Relaxed structures from a DFT study of these cases:
- an O vacancy with added F near the interface of amorphous Al2O3 on amorphous InGaZnO4
- an O vacancy near the interface of amorphous Al2O3 on amorphous InGaZnO4

They can include metastable forms and reference structures, such as a clean host or a free molecule. Learned potentials proposed many of the starting structures, and made any amorphous part.

A periodic cell (Al52FGa20In20O158Zn20, charge -1), relaxed in r2SCAN:
271
Lattice="11 0 0 0 11 0 0 0 25.6374" pbc="T T T"
O 7.555 9.469 0.192
O 0.307 9.918 0.223
Ga 8.25 3.727 0.281
In 2.5 3.914 0.451
O 5.687 7.158 0.611
Zn 6.896 0.219 0.704
Zn 3.518 0.554 0.705
Ga 5.574 5.225 0.964
O 8.943 5.346 0.977
In 9.421 9.139 0.98
O 5.746 3.154 1.114
In 3.574 7.527 1.06
O 1.407 7.713 1.101
O 3.743 5.391 1.205
In 10.957 6.156 1.173
O 2.985 2.215 1.649
O 9.02 2.715 1.632
O 3.291 9.816 1.587
O 0.312 0.961 1.735
Zn 10.938 2.893 1.669
Zn 1.423 9.571 1.89
O 0.865 4.483 2.198
O 5.756 0.282 2.33
O 9.718 7.59 2.389
O 8.732 10.565 2.468
Ga 5.757 2.109 2.564
Zn 8.199 6.046 2.569
O 6.254 5.424 2.699
Ga 10.322 0.244 3.098
O 4.269 7.721 3.066
Ga 2.767 2.083 3.459
Zn 8.853 2.837 3.544
O 0.343 9.677 3.544
In 4.244 9.924 3.47
O 1.019 6.741 3.702
O 7.12 2.086 3.811
O 4.551 2.679 3.876
Zn 4.897 4.703 3.873
Ga 1.275 4.903 4.011
Ga 10.61 7.912 3.998
O 2.852 0.394 4.11
In 5.998 7.375 4.241
In 7.407 10.915 4.225
O 7.953 6.784 4.321
Zn 2.853 7.146 4.305
O 1.536 3.038 4.395
O 10.003 1.353 4.503
O 3.164 5.199 4.524
O 5.984 9.438 4.48
O 9.622 4.235 4.579
Zn 1.583 10.238 5.021
O 2.944 8.892 5.105
O 6.109 4.292 5.43
Ga 5.717 2.462 5.48
In 8.081 5.073 5.602
O 8.736 9.98 5.606
Zn 10.99 3.139 5.71
O 10.436 7.848 5.788
O 6.622 0.958 5.987
O 0.934 5.033 5.998
O 4.942 6.934 6.017
In 2.828 4.13 6.419
In 9.784 0.51 6.518
O 4.17 2.384 6.59
O 0.873 10.803 6.732
In 8.723 8.258 6.946
In 3.891 8.436 6.933
Zn 0.399 6.584 6.957
Zn 2.722 1.046 7.146
O 7.691 6.404 7.098
O 9.803 2.532 7.157
O 1.516 2.635 7.216
Zn 5.709 5.71 7.359
O 4.149 10.505 7.362
F 7.365 4.022 7.589
O 1.835 7.857 7.651
In 6.345 10.911 7.742
O 4.138 4.603 7.985
O 7.02 8.959 7.974
Ga 0.904 9.435 7.99
O 8.451 0.376 8.203
O 10.05 6.689 8.334
Ga 4.476 2.803 8.535
In 8.18 2.432 8.609
O 10.186 9.284 8.637
O 6.106 1.905 8.701
In 0.233 3.171 8.817
Zn 8.421 5.651 8.889
O 3.332 1.303 9.14
O 4.249 8.386 9.055
O 6.073 6.059 9.306
Ga 3.891 10.309 9.278
O 2.007 9.917 9.428
O 9.319 3.917 9.591
O 10.884 1.3 9.733
Zn 2.355 7.695 9.651
In 6.345 8.161 9.763
Ga 10.083 7.76 9.942
O 1.732 3.982 9.998
O 5.622 10.484 9.98
Zn 1.629 0.686 10.117
In 9.411 10.888 10.055
O 8.296 7.147 10.311
O 4.597 3.446 10.384
Ga 4.81 5.295 10.385
Zn 6.093 1.367 10.622
O 0.691 7.147 10.621
O 8.075 1.473 10.656
O 3.335 6.428 10.752
Ga 2.915 3.05 11.157
O 9.831 9.287 11.262
In 1.324 5.425 11.626
O 2.23 1.458 11.742
In 9.237 2.87 11.662
O 3.414 9.334 11.864
Zn 7.635 6.261 11.973
Ga 4.276 7.505 12.025
O 5.931 8.491 11.986
O 10.97 3.791 12.148
O 5.516 5.931 12.069
O 5.217 1.258 12.303
Zn 5.055 10.343 12.314
O 8.14 4.491 12.419
O 2.897 4.266 12.515
O 10.177 1.166 12.8
Ga 9.84 8.873 13.041
Ga 1.005 1.298 13.09
O 8.342 7.705 13.263
Ga 2.302 9.105 13.333
Zn 4.395 4.899 13.446
O 3.279 7.316 13.532
O 0.582 8.258 13.494
Ga 5.95 2.036 13.747
O 0.71 5.573 13.733
Ga 6.739 8.432 13.781
O 7.8 2.179 13.86
Al 0.03 3.994 13.905
O 1.548 10.759 13.926
O 5.894 3.842 14.068
Al 7.785 4.043 14.082
O 6.289 10.185 14.066
O 1.031 2.621 14.346
O 9.505 9.905 14.527
Al 0.691 6.964 14.712
In 9.33 1.025 14.781
O 9.511 3.87 14.842
O 7.492 5.559 15.058
O 3.117 9.216 15.117
O 5.756 7.598 15.221
Al 3.681 7.5 15.339
O 5.343 1.431 15.424
O 4.153 5.684 15.369
O 10.229 7.209 15.643
Al 1.953 10.425 15.668
Al 6.217 10.907 15.671
Al 5.854 5.659 15.833
O 2.015 6.773 15.816
O 3.09 3.39 15.862
Al 9.83 8.962 15.999
Al 1.411 2.524 16.111
Al 2.509 5.044 16.13
Al 8.661 6.47 16.07
O 7.865 0.246 16.236
O 2.247 0.993 16.313
O 8.198 8.235 16.347
O 10.547 1.863 16.422
Al 4.608 2.74 16.443
O 0.722 4.256 16.403
O 0.451 9.665 16.38
Al 9.86 3.563 16.67
O 5.754 4.082 16.809
O 5.543 9.743 16.796
Al 6.521 8.205 16.928
O 8.084 2.767 17.206
O 8.931 5.113 17.21
O 4.002 7.664 17.304
O 6.668 6.384 17.366
Al 7.301 4.272 17.628
O 2.722 10.145 17.694
Al 7.916 1.119 17.771
Al 4.199 9.314 17.845
O 4.289 1.907 17.949
O 2.621 5.202 17.901
O 1.54 2.524 18.115
Al 0.969 9.562 18.094
Al 2.628 1.028 18.162
Al 2.76 6.88 18.331
O 10.285 3.465 18.523
Al 1.133 4.309 18.488
O 6.494 0.517 18.649
O 1.384 7.929 18.563
O 10.195 9.068 18.599
Al 10.893 1.775 18.705
O 6.764 8.492 18.711
O 9.332 0.79 18.765
O 0.102 5.735 18.84
O 0.864 0.177 18.859
Al 7.208 6.772 19.138
Al 9.463 5.017 19.211
O 7.467 4.701 19.334
O 8.939 6.805 19.348
Al 10.696 7.41 19.271
Al 5.113 1.479 19.479
O 4.562 9.33 19.628
Al 9.481 10.28 19.67
Al 6.389 9.951 19.787
O 3.339 0.846 19.902
O 3.461 6.753 19.957
O 1.823 4.259 20.306
O 5.95 6.367 20.331
O 5.983 2.773 20.448
O 0.424 1.881 20.491
O 7.992 10.17 20.521
Al 0.968 0.17 20.742
Al 4.853 7.744 20.737
Al 6.149 4.598 20.759
O 2.052 9.725 20.844
O 5.573 0.322 20.886
O 9.778 4.678 20.942
Al 2.935 5.451 21.015
O 0.115 7.432 20.999
Al 3.746 10.422 20.959
O 10.434 10.349 21.106
Al 1.29 3.013 21.444
O 6.215 8.748 21.456
O 4.366 4.545 21.592
Al 6.59 1.631 21.806
Al 0.075 5.744 21.811
Al 1.665 8.143 21.765
O 3.629 8.268 21.994
Al 7.591 9.596 22.141
O 8.253 2.308 22.234
O 1.851 6.263 22.157
O 7.182 4.828 22.276
Al 8.859 4.159 22.369
O 2.682 2.436 22.453
O 1.001 0.424 22.558
O 0.45 3.964 22.644
O 3.856 10.918 22.761
Al 4.127 3.35 22.88
Al 10.607 10.215 22.886
O 6.99 0.085 23.017
O 9.055 9.052 22.997
O 5.591 2.369 23.108
O 9.795 5.904 23.09
Al 2.467 0.857 23.305
O 0.766 8.828 23.262
O 5.021 6.413 23.554
Al 4.148 7.888 23.613
Al 6.573 5.734 23.678
Al 5.34 10.802 23.734
Al 9.286 7.43 23.753
Al 8.671 1.68 23.86
O 9.98 0.51 24.195
O 9.277 3.515 24.182
O 7.581 7.13 24.176
O 5.369 9.095 24.22
Al 0.05 3.948 24.325
O 4.016 3.445 24.646
O 2.838 8.051 24.74
O 2.14 0.591 24.973
Al 5.666 2.589 24.992
Al 1.056 8.385 24.997
O 6.649 4.566 25.056
O 5.163 0.773 25.216
O 7.479 1.926 25.175
O 0.951 5.159 25.202
O 10.278 7.67 25.2
Al 6.558 8.195 25.176
O 0.534 2.594 25.358
Al 0.431 0.755 25.51

A periodic cell (Al52FGa20In20O158Zn20, charge -1), relaxed in r2SCAN:
271
Lattice="11 0 0 0 11 0 0 0 25.6374" pbc="T T T"
O 7.567 9.467 0.195
O 0.282 9.894 0.195
Ga 8.321 3.732 0.297
In 2.575 3.924 0.506
Zn 6.928 0.232 0.685
Zn 3.569 0.537 0.708
O 5.717 7.158 0.651
In 9.414 9.062 1.002
Ga 5.683 5.268 1.086
O 8.971 5.316 1.063
In 3.582 7.503 1.062
O 1.389 7.707 1.111
O 5.819 3.211 1.182
In 10.965 6.11 1.162
O 3.831 5.381 1.294
O 9.145 2.644 1.559
Zn 0.043 2.86 1.646
O 3.356 9.787 1.591
O 0.422 0.929 1.704
O 3.086 2.184 1.684
Zn 1.477 9.649 1.797
O 0.986 4.447 2.155
O 5.767 0.276 2.322
O 8.801 10.55 2.415
O 9.646 7.511 2.477
Ga 5.796 2.107 2.596
O 6.397 5.522 2.86
Zn 8.453 5.776 2.933
Ga 10.371 0.261 3.041
O 4.321 7.664 3.063
O 0.419 9.703 3.447
Ga 2.837 2.006 3.49
Zn 8.908 2.848 3.474
In 4.252 9.851 3.508
O 1.074 6.667 3.638
O 7.245 2.01 3.713
O 4.601 2.655 3.936
Ga 10.764 7.944 3.88
Ga 1.356 4.823 3.981
Zn 5.047 4.672 4.077
In 7.362 10.912 4.068
O 2.886 0.33 4.194
O 9.445 4.539 4.16
Zn 2.892 7.057 4.2
In 6.081 7.3 4.236
O 1.544 2.959 4.325
O 10.113 1.42 4.426
O 6.053 9.353 4.391
O 3.239 5.149 4.644
O 7.955 6.807 4.984
O 2.94 8.767 5.071
Zn 1.568 10.112 5.054
O 6.346 4.128 5.474
O 8.673 10.084 5.5
Ga 5.619 2.438 5.596
Zn 0.194 3.007 5.747
O 10.63 8.171 5.652
O 6.45 0.861 5.864
In 8.455 4.863 5.94
O 0.846 4.97 5.865
O 5.148 6.852 6.099
In 9.721 0.612 6.391
In 8.677 8.201 6.509
O 4.015 2.393 6.658
In 2.789 4.337 6.651
Zn 0.35 6.645 6.675
O 0.809 10.861 6.708
O 9.587 2.743 6.841
In 3.777 8.192 6.919
Zn 2.652 0.959 7.064
O 4.072 10.355 7.215
O 1.492 2.696 7.294
O 9.51 6.338 7.345
Zn 6.069 5.781 7.391
O 1.621 7.914 7.521
In 6.394 10.745 7.565
F 4.905 4.238 7.799
O 7.571 4.567 7.817
O 7.079 8.74 7.769
Ga 0.793 9.488 7.993
O 8.476 0.47 8.091
O 3 5.763 8.161
In 8.116 2.609 8.495
O 6.173 1.82 8.624
Ga 4.485 2.483 8.581
O 10.11 9.134 8.692
In 0.325 3.1 8.964
Zn 8.762 5.566 9.022
O 4.138 8.306 9.001
O 3.316 1.1 9.092
Ga 3.838 10.178 9.111
O 5.848 6.154 9.354
Zn 2.207 7.33 9.372
O 1.94 9.826 9.408
O 0.023 1.138 9.577
Ga 4.183 5.378 9.577
O 5.695 10.394 9.61
O 9.484 3.8 9.654
In 6.279 8.182 9.653
In 9.415 10.928 9.944
O 4.359 3.554 10.134
O 1.716 4.008 10.14
Zn 1.714 0.521 10.245
O 8.383 7.058 10.222
Ga 10.029 7.945 10.187
O 0.496 6.896 10.374
Zn 6.243 1.073 10.525
O 8.135 1.494 10.567
O 3.273 6.451 10.853
Ga 2.939 3.102 11.268
O 9.777 9.405 11.343
In 1.265 5.408 11.724
O 5.876 8.693 11.698
O 2.231 1.49 11.766
In 9.209 2.831 11.77
O 3.356 9.43 11.882
Zn 7.643 6.281 11.959
Ga 4.254 7.607 11.963
O 5.265 1.254 12.153
O 10.958 3.729 12.289
O 8.118 4.513 12.392
Zn 4.972 10.369 12.44
O 2.944 4.305 12.618
O 5.726 6.495 12.744
O 10.143 1.09 12.79
Ga 0.962 1.287 13.078
Ga 9.743 8.95 13.143
O 8.287 7.761 13.217
Ga 2.264 9.112 13.346
Zn 4.469 5.078 13.403
O 3.237 7.389 13.512
O 0.512 8.278 13.451
Ga 5.925 2.059 13.641
Ga 6.508 8.16 13.629
O 7.784 2.176 13.745
O 0.62 5.617 13.729
O 1.517 10.758 13.93
O 5.875 3.848 13.984
O 6.154 9.997 14.038
Al 0.053 4 14.08
Al 7.741 4.07 14.061
O 1.007 2.542 14.365
O 9.495 9.946 14.646
Al 0.646 7.013 14.707
In 9.298 1.066 14.796
O 9.432 3.797 14.854
O 7.469 5.567 15.079
O 3.103 9.239 15.144
O 5.296 1.41 15.304
O 5.704 7.581 15.336
O 4.104 5.694 15.379
Al 3.648 7.514 15.351
Al 6.149 10.855 15.586
O 10.198 7.236 15.659
Al 1.931 10.438 15.663
O 1.975 6.792 15.797
O 3.068 3.39 15.868
Al 5.811 5.7 15.85
Al 1.412 2.523 16.111
Al 2.467 5.05 16.096
Al 8.632 6.491 16.092
Al 9.816 8.975 16.11
O 7.769 0.309 16.182
O 0.66 4.26 16.152
O 2.24 0.991 16.328
Al 4.601 2.727 16.387
O 8.184 8.237 16.422
O 0.469 9.655 16.397
O 10.529 1.861 16.481
Al 9.818 3.566 16.68
O 5.741 4.076 16.762
O 5.525 9.764 16.817
Al 6.495 8.213 16.944
O 8.065 2.796 17.237
O 8.932 5.131 17.222
O 3.954 7.669 17.333
O 6.658 6.355 17.406
Al 7.27 4.317 17.622
Al 7.872 1.131 17.747
O 2.723 10.166 17.742
O 4.31 1.902 17.913
O 2.527 5.204 17.875
Al 4.186 9.316 17.862
O 1.536 2.563 18.085
Al 0.985 9.575 18.105
Al 2.638 1.047 18.155
Al 2.724 6.872 18.343
O 10.308 3.493 18.514
Al 10.871 1.774 18.647
Al 1.143 4.3 18.622
O 1.363 7.94 18.592
O 10.171 9.08 18.561
O 6.488 0.52 18.666
O 9.302 0.792 18.736
O 6.723 8.485 18.732
O 0.845 0.193 18.852
O 0.105 5.737 18.893
Al 9.446 5.028 19.217
Al 7.196 6.775 19.16
O 7.462 4.712 19.345
Al 10.681 7.425 19.283
O 8.931 6.819 19.357
Al 5.12 1.501 19.47
O 4.547 9.345 19.65
Al 9.469 10.294 19.656
Al 6.376 9.961 19.798
O 3.337 0.894 19.898
O 3.456 6.734 19.956
O 1.869 4.236 20.339
O 5.945 6.374 20.363
O 0.429 1.905 20.465
O 5.979 2.789 20.458
O 7.987 10.159 20.52
Al 0.96 0.192 20.732
Al 4.841 7.755 20.742
Al 6.153 4.608 20.787
O 5.564 0.343 20.89
O 9.771 4.684 20.944
O 2.059 9.755 20.853
O 0.098 7.463 21.011
Al 3.751 10.47 20.952
Al 2.947 5.461 21.055
O 10.431 10.362 21.093
Al 1.3 2.992 21.471
O 6.196 8.763 21.476
O 4.371 4.557 21.636
Al 6.589 1.646 21.82
Al 0.058 5.761 21.81
Al 1.662 8.159 21.767
O 3.609 8.235 22.007
Al 7.586 9.6 22.145
O 8.257 2.321 22.247
O 1.826 6.27 22.155
O 7.185 4.835 22.303
Al 8.868 4.175 22.388
O 2.691 2.439 22.496
O 0.999 0.451 22.552
O 0.452 3.973 22.635
O 3.867 10.919 22.763
Al 4.138 3.356 22.918
Al 10.603 10.222 22.878
O 6.986 0.088 23.018
O 9.056 9.057 22.996
O 5.609 2.39 23.129
O 9.779 5.914 23.083
Al 2.473 0.843 23.317
O 0.767 8.839 23.264
O 5.025 6.418 23.604
Al 4.147 7.889 23.627
Al 6.575 5.732 23.714
Al 5.346 10.812 23.748
Al 9.275 7.436 23.753
Al 8.693 1.7 23.869
O 9.99 0.515 24.182
O 9.322 3.517 24.189
O 7.578 7.14 24.187
Al 0.108 3.919 24.326
O 5.355 9.104 24.251
O 4.052 3.458 24.686
O 2.83 8.029 24.753
O 2.171 0.52 24.979
Al 5.714 2.639 25.027
Al 1.046 8.367 24.997
O 6.69 4.573 25.093
O 5.196 0.801 25.226
O 7.5 1.941 25.184
O 0.997 5.139 25.201
O 10.272 7.637 25.208
Al 6.556 8.198 25.194
O 0.611 2.559 25.322
Al 0.452 0.729 25.482

A periodic cell (Al52FGa20In20O158Zn20, net moment 1 μB), relaxed in r2SCAN:
271
Lattice="11 0 0 0 11 0 0 0 25.6374" pbc="T T T"
O 7.554 9.511 0.202
O 0.27 9.942 0.211
Ga 8.295 3.759 0.291
In 2.555 3.97 0.487
O 5.705 7.204 0.648
Zn 6.935 0.28 0.717
Zn 3.547 0.589 0.685
O 8.957 5.352 1.032
In 3.565 7.544 1.05
In 9.398 9.127 1.012
Ga 5.667 5.31 1.06
In 10.942 6.168 1.139
O 1.381 7.751 1.117
O 5.826 3.257 1.181
O 3.816 5.419 1.286
O 9.089 2.688 1.595
Zn 10.991 2.914 1.644
O 3.311 9.858 1.578
O 0.39 0.984 1.724
O 3.095 2.244 1.669
Zn 1.439 9.678 1.831
O 0.922 4.508 2.149
O 5.763 0.348 2.346
O 8.745 10.639 2.422
O 9.619 7.568 2.471
Ga 5.741 2.177 2.607
O 6.361 5.583 2.845
Zn 8.423 5.832 2.87
O 4.263 7.74 3.044
Ga 10.321 0.333 3.057
Ga 2.809 2.071 3.465
Zn 8.839 2.9 3.495
O 0.352 9.757 3.476
In 4.215 9.933 3.476
O 1.011 6.728 3.692
O 7.145 2.125 3.807
Ga 10.694 7.997 3.918
O 4.56 2.725 3.963
Zn 4.952 4.76 4.016
Ga 1.274 4.875 3.969
In 7.326 0.002 4.122
O 2.867 0.409 4.189
O 9.317 4.602 4.186
Zn 2.85 7.117 4.218
In 6.041 7.409 4.154
O 1.509 3.003 4.299
O 5.984 9.46 4.43
O 10.052 1.463 4.482
O 3.143 5.189 4.572
O 7.915 6.973 4.9
O 2.882 8.865 5.031
Zn 1.54 10.231 5.035
O 6.21 4.292 5.49
O 8.671 10.092 5.462
Ga 5.666 2.522 5.591
Zn 0.106 2.93 5.684
O 10.556 8.136 5.711
In 8.183 5.079 5.842
O 0.727 4.902 5.864
O 6.518 0.966 5.972
O 5.057 6.971 5.968
In 9.785 0.486 6.469
In 2.699 4.196 6.507
In 8.605 8.254 6.529
O 4.108 2.501 6.74
Zn 0.226 6.57 6.653
In 3.774 8.345 6.835
O 0.81 10.732 6.76
O 9.783 2.52 7.096
Zn 2.735 0.974 7.159
O 1.503 2.553 7.187
O 9.319 6.304 7.336
O 4.118 10.421 7.293
Zn 5.255 5.839 7.489
O 1.659 7.735 7.501
In 6.358 10.745 7.622
O 7.736 4.311 7.762
O 7.03 8.756 7.786
O 3.346 5.52 7.904
F 5.598 3.992 8.042
Ga 0.852 9.318 8.008
O 8.48 0.284 8.143
In 8.158 2.388 8.578
Ga 4.577 2.518 8.642
O 10.154 9.019 8.696
O 6.188 1.631 8.759
In 0.247 3.015 8.824
O 4.197 8.229 8.91
Zn 8.6 5.505 9.04
Zn 2.414 6.822 9.11
O 3.381 1.127 9.157
Ga 3.848 10.095 9.212
O 6.019 6.111 9.304
O 1.976 9.832 9.374
O 10.972 1.121 9.641
O 9.423 3.77 9.68
In 6.313 8.145 9.678
O 5.674 10.242 9.814
O 1.685 3.885 10.016
In 9.456 10.803 9.98
Zn 1.698 0.531 10.175
O 0.523 6.71 10.223
Ga 10.097 7.819 10.171
O 4.479 3.452 10.294
O 8.401 7.017 10.254
Ga 4.821 5.269 10.433
Zn 6.252 0.986 10.636
O 8.163 1.369 10.627
O 3.297 6.364 10.767
Ga 2.881 3.013 11.187
O 9.858 9.282 11.344
In 1.206 5.297 11.632
O 2.236 1.405 11.753
In 9.223 2.768 11.77
O 3.401 9.36 11.846
Zn 7.618 6.25 11.997
Ga 4.215 7.522 11.952
O 5.905 8.463 11.975
O 5.515 5.91 12.07
O 5.258 1.188 12.235
O 10.983 3.629 12.285
O 8.153 4.48 12.4
O 2.868 4.233 12.538
Zn 4.967 10.307 12.484
O 10.151 1.019 12.809
Ga 0.97 1.251 13.064
O 8.326 7.728 13.241
Ga 9.824 8.918 13.151
Ga 2.296 9.088 13.326
O 0.571 8.241 13.438
Zn 4.374 4.896 13.45
O 3.284 7.326 13.504
Ga 5.953 2.012 13.688
O 0.584 5.592 13.661
O 7.809 2.146 13.764
Ga 6.7 8.402 13.765
O 1.56 10.728 13.916
O 5.892 3.812 14.021
Al 0.077 3.967 14.076
Al 7.77 4.03 14.062
O 6.269 10.164 14.075
O 1.017 2.497 14.364
O 9.511 9.903 14.648
Al 0.665 6.96 14.677
In 9.337 1.035 14.811
O 9.454 3.772 14.856
O 7.491 5.56 15.036
O 3.157 9.221 15.1
O 5.755 7.588 15.226
Al 3.679 7.496 15.322
O 5.333 1.427 15.374
O 4.152 5.681 15.351
O 10.236 7.22 15.653
Al 1.988 10.426 15.651
Al 6.205 10.912 15.675
O 3.097 3.393 15.842
Al 5.853 5.673 15.829
O 2.008 6.766 15.752
Al 1.437 2.512 16.102
O 0.688 4.258 16.104
Al 2.481 5.04 16.095
Al 8.662 6.476 16.054
Al 9.859 8.958 16.134
O 7.841 0.297 16.232
O 2.276 0.987 16.318
Al 4.619 2.742 16.413
O 8.201 8.223 16.373
O 0.516 9.649 16.373
O 10.557 1.857 16.499
Al 9.836 3.56 16.676
O 5.767 4.082 16.775
O 5.551 9.736 16.798
Al 6.527 8.201 16.936
O 8.09 2.792 17.248
O 8.938 5.128 17.2
O 3.984 7.654 17.299
O 6.659 6.373 17.371
Al 7.294 4.305 17.632
O 2.759 10.156 17.709
Al 7.906 1.139 17.784
O 4.314 1.924 17.932
O 2.545 5.205 17.866
Al 4.217 9.299 17.855
O 1.562 2.575 18.068
Al 1.021 9.581 18.083
Al 2.655 1.047 18.153
Al 2.751 6.872 18.336
O 10.332 3.506 18.504
O 10.186 9.088 18.511
Al 10.896 1.78 18.629
Al 1.165 4.303 18.633
O 1.387 7.944 18.568
O 6.492 0.523 18.652
O 6.753 8.491 18.717
O 0.883 0.201 18.827
O 9.332 0.802 18.759
O 0.127 5.745 18.876
Al 7.213 6.777 19.148
Al 9.469 5.042 19.209
O 7.477 4.734 19.338
O 8.952 6.831 19.323
Al 10.704 7.432 19.261
Al 5.126 1.506 19.478
O 4.566 9.343 19.639
Al 9.486 10.285 19.645
Al 6.391 9.962 19.795
O 3.348 0.884 19.897
O 3.47 6.744 19.951
O 1.878 4.251 20.343
O 5.957 6.387 20.348
O 0.451 1.917 20.442
O 5.988 2.803 20.453
O 8.003 10.166 20.511
Al 0.98 0.204 20.714
Al 4.856 7.763 20.745
Al 6.156 4.623 20.786
O 2.068 9.761 20.84
O 5.579 0.349 20.887
O 9.777 4.711 20.94
O 0.107 7.48 20.991
Al 3.762 10.462 20.958
Al 2.953 5.478 21.058
O 10.456 10.361 21.071
Al 1.297 3.005 21.471
O 6.211 8.775 21.467
O 4.381 4.577 21.635
Al 6.595 1.665 21.819
Al 0.062 5.788 21.809
Al 1.663 8.181 21.763
O 3.62 8.27 21.997
Al 7.592 9.626 22.143
O 8.26 2.348 22.24
O 1.832 6.295 22.152
O 7.188 4.863 22.297
Al 8.869 4.199 22.382
O 1.002 0.474 22.53
O 2.692 2.463 22.491
O 0.447 3.991 22.632
O 3.87 10.943 22.765
Al 4.139 3.376 22.916
Al 10.609 10.252 22.864
O 6.995 0.117 23.016
O 9.063 9.091 22.991
O 5.607 2.405 23.127
O 9.788 5.948 23.084
Al 2.471 0.866 23.306
O 0.767 8.869 23.261
O 5.024 6.459 23.591
Al 4.147 7.931 23.624
Al 6.575 5.77 23.701
Al 9.277 7.47 23.753
Al 5.352 10.852 23.753
Al 8.689 1.728 23.864
O 9.995 0.552 24.175
O 9.31 3.55 24.187
O 7.578 7.177 24.184
O 5.357 9.141 24.245
Al 0.093 3.962 24.323
O 4.048 3.489 24.682
O 2.825 8.073 24.748
O 2.147 0.571 24.969
Al 5.707 2.669 25.026
Al 1.04 8.418 24.999
O 6.675 4.61 25.081
O 5.195 0.836 25.235
O 7.498 1.977 25.183
O 0.99 5.184 25.19
O 10.265 7.688 25.211
Al 6.555 8.237 25.19
O 0.585 2.609 25.34
Al 0.436 0.775 25.49
